Relaxed crystal structures

ScIr6Sn (Fm-3m), relaxed in r2SCAN:
{"group": "Fm-3m", "cell": {"a": 7.871}, "sites": [["Sc", "4a", 0, 0, 0], ["Sn", "4b", 0.5, 0.5, 0.5], ["Ir", "24d", 0, 0.25, 0.25]]}

Sc2Ir5SnB2 (P4/mbm), relaxed in r2SCAN:
{"group": "P4/mbm", "cell": {"a": 9.388, "c": 3.195}, "sites": [["Sc", "4g", 0.3244, 0.8244, 0], ["Sn", "2a", 0, 0, 0], ["Ir", "8j", 0.2228, 0.0716, 0.5], ["Ir", "2c", 0, 0.5, 0.5], ["B", "4g", 0.1217, 0.6217, 0]]}

ScVIr5SnB2 (Pmc21), relaxed in r2SCAN:
{"group": "Pmc2_1", "cell": {"a": 3.172, "b": 9.314, "c": 9.336}, "sites": [["Sc", "2a", 0, 0.5775, 0.324], ["V", "2a", 0, 0.922, 0.6835], ["Sn", "2a", 0, 0.747, 0.0018], ["B", "2a", 0, 0.3657, 0.1208], ["B", "2a", 0, 0.1218, 0.8755], ["Ir", "2b", 0.5, 0.2433, 0.001], ["Ir", "2b", 0.5, 0.8266, 0.2205], ["Ir", "2b", 0.5, 0.6836, 0.7767], ["Ir", "2b", 0.5, 0.968, 0.9236], ["Ir", "2b", 0.5, 0.5238, 0.0708]]}

ScIr5SnB3 (Pmc21), relaxed in r2SCAN:
{"group": "Pmc2_1", "cell": {"a": 3.136, "b": 9.255, "c": 9.229}, "sites": [["Sc", "2a", 0, 0.5752, 0.324], ["Sn", "2a", 0, 0.9278, 0.6741], ["B", "2b", 0.5, 0.7484, -0.0053], ["B", "2a", 0, 0.385, 0.1214], ["B", "2a", 0, 0.1354, 0.8682], ["Ir", "2b", 0.5, 0.2488, -0.0012], ["Ir", "2b", 0.5, 0.8185, 0.2099], ["Ir", "2b", 0.5, 0.6742, 0.7823], ["Ir", "2b", 0.5, 0.9643, 0.9217], ["Ir", "2b", 0.5, 0.5369, 0.0671]]}

ScIr6SnB (F-43m), relaxed in r2SCAN:
{"group": "F-43m", "cell": {"a": 8.041}, "sites": [["Sc", "4a", 0, 0, 0], ["Sn", "4b", 0.5, 0.5, 0.5], ["B", "4c", 0.25, 0.25, 0.25], ["Ir", "24g", 0.5079, 0.25, 0.25]]}

ScRuIr5SnB (Imm2), relaxed in r2SCAN:
{"group": "Imm2", "cell": {"a": 5.661, "b": 5.669, "c": 8.073}, "sites": [["B", "2a", 0, 0, 0], ["Ru", "2a", 0, 0, 0.2552], ["Ir", "2a", 0, 0, 0.7404], ["Ir", "8e", 0.2586, 0.2585, -0.0021], ["Sc", "2b", 0, 0.5, 0.2481], ["Sn", "2b", 0, 0.5, 0.7481]]}

ScNiIr5SnB (Imm2), relaxed in r2SCAN:
{"group": "Imm2", "cell": {"a": 5.687, "b": 5.687, "c": 7.86}, "sites": [["B", "2a", 0, 0, 0], ["Ni", "2a", 0, 0, 0.2557], ["Ir", "2a", 0, 0, 0.7341], ["Ir", "8e", 0.2573, 0.257, -0.0084], ["Sc", "2b", 0, 0.5, 0.2428], ["Sn", "2b", 0, 0.5, 0.7431]]}

ScIr5PtSnB (Imm2), relaxed in r2SCAN:
{"group": "Imm2", "cell": {"a": 5.725, "b": 5.711, "c": 8.026}, "sites": [["B", "2a", 0, 0, 0], ["Pt", "2a", 0, 0, 0.2636], ["Ir", "2a", 0, 0, 0.7444], ["Ir", "8e", 0.2565, 0.2565, 0.0052], ["Sc", "2b", 0, 0.5, 0.255], ["Sn", "2b", 0, 0.5, 0.7554]]}

ScRhIr5SnB (Imm2), relaxed in r2SCAN:
{"group": "Imm2", "cell": {"a": 5.677, "b": 5.68, "c": 8.036}, "sites": [["B", "2a", 0, 0, 0], ["Rh", "2a", 0, 0, 0.2576], ["Ir", "2a", 0, 0, 0.7417], ["Ir", "8e", 0.2579, 0.2576, 0.0005], ["Sc", "2b", 0, 0.5, 0.2504], ["Sn", "2b", 0, 0.5, 0.7513]]}

Sc2RhIr11Sn2B2 (Pmm2), relaxed in r2SCAN:
{"group": "Pmm2", "cell": {"a": 5.682, "b": 5.684, "c": 8.037}, "sites": [["B", "1a", 0, 0, 0], ["B", "1d", 0.5, 0.5, 0.498], ["Rh", "1a", 0, 0, 0.2569], ["Ir", "1a", 0, 0, 0.7412], ["Ir", "1d", 0.5, 0.5, 0.7567], ["Ir", "1d", 0.5, 0.5, 0.2405], ["Ir", "4i", 0.2578, 0.2576, -0.0014], ["Ir", "4i", 0.2421, 0.2421, 0.4999], ["Sc", "1b", 0, 0.5, 0.2494], ["Sc", "1c", 0.5, 0, 0.749], ["Sn", "1b", 0, 0.5, 0.7495], ["Sn", "1c", 0.5, 0, 0.2499]]}

Sc2RhIr11Sn2B2 (P4mm), relaxed in r2SCAN:
{"group": "P4mm", "cell": {"a": 5.68, "c": 8.046}, "sites": [["B", "1a", 0, 0, 0], ["B", "1b", 0.5, 0.5, 0.5148], ["Rh", "1a", 0, 0, 0.262], ["Ir", "1a", 0, 0, 0.7458], ["Ir", "1b", 0.5, 0.5, 0.7696], ["Ir", "1b", 0.5, 0.5, 0.2526], ["Ir", "4d", 0.2579, 0.2579, 0.0063], ["Ir", "4d", 0.2421, 0.2421, 0.5097], ["Sn", "2c", 0.5, 0, 0.2583], ["Sc", "2c", 0.5, 0, 0.7579]]}

Sc2RhIr11Sn2B2 (P4/mmm), relaxed in r2SCAN:
{"group": "P4/mmm", "cell": {"a": 5.683, "c": 16.078}, "sites": [["B", "1a", 0, 0, 0], ["B", "1b", 0, 0, 0.5], ["B", "2h", 0.5, 0.5, 0.2536], ["Rh", "2h", 0.5, 0.5, 0.1222], ["Ir", "2h", 0.5, 0.5, 0.3805], ["Ir", "2g", 0, 0, 0.1289], ["Ir", "2g", 0, 0, 0.3707], ["Ir", "4j", 0.2573, 0.2573, 0], ["Ir", "4k", 0.2585, 0.2585, 0.5], ["Ir", "8r", 0.242, 0.242, 0.2514], ["Sn", "4i", 0, 0.5, 0.1266], ["Sc", "4i", 0, 0.5, 0.3764]]}

Sc2RhIr11Sn2B2 (Cm), relaxed in r2SCAN:
{"group": "Cm", "cell": {"a": 8.037, "b": 8.035, "c": 8.041, "beta": 90.03}, "sites": [["Sc", "4b", 0, 0.2498, 0], ["Rh", "2a", 0.0079, 0, 0.7498], ["Ir", "2a", 0.2504, 0, 0.9881], ["Ir", "2a", 0.2518, 0, 0.5046], ["Ir", "2a", 0.492, 0, 0.7522], ["Ir", "2a", 0.5074, 0, 0.2487], ["Ir", "2a", 0.7491, 0, 0.0117], ["Ir", "2a", 0.749, 0, 0.4951], ["Ir", "2a", 0.9914, 0, 0.2482], ["Ir", "4b", 0.2504, 0.2424, 0.7515], ["Ir", "4b", 0.2496, 0.258, 0.2486], ["Sn", "4b", 0.0004, 0.2483, 0.5015], ["B", "2a", 0.2493, 0, 0.242], ["B", "2a", 0.7505, 0, 0.7579]]}
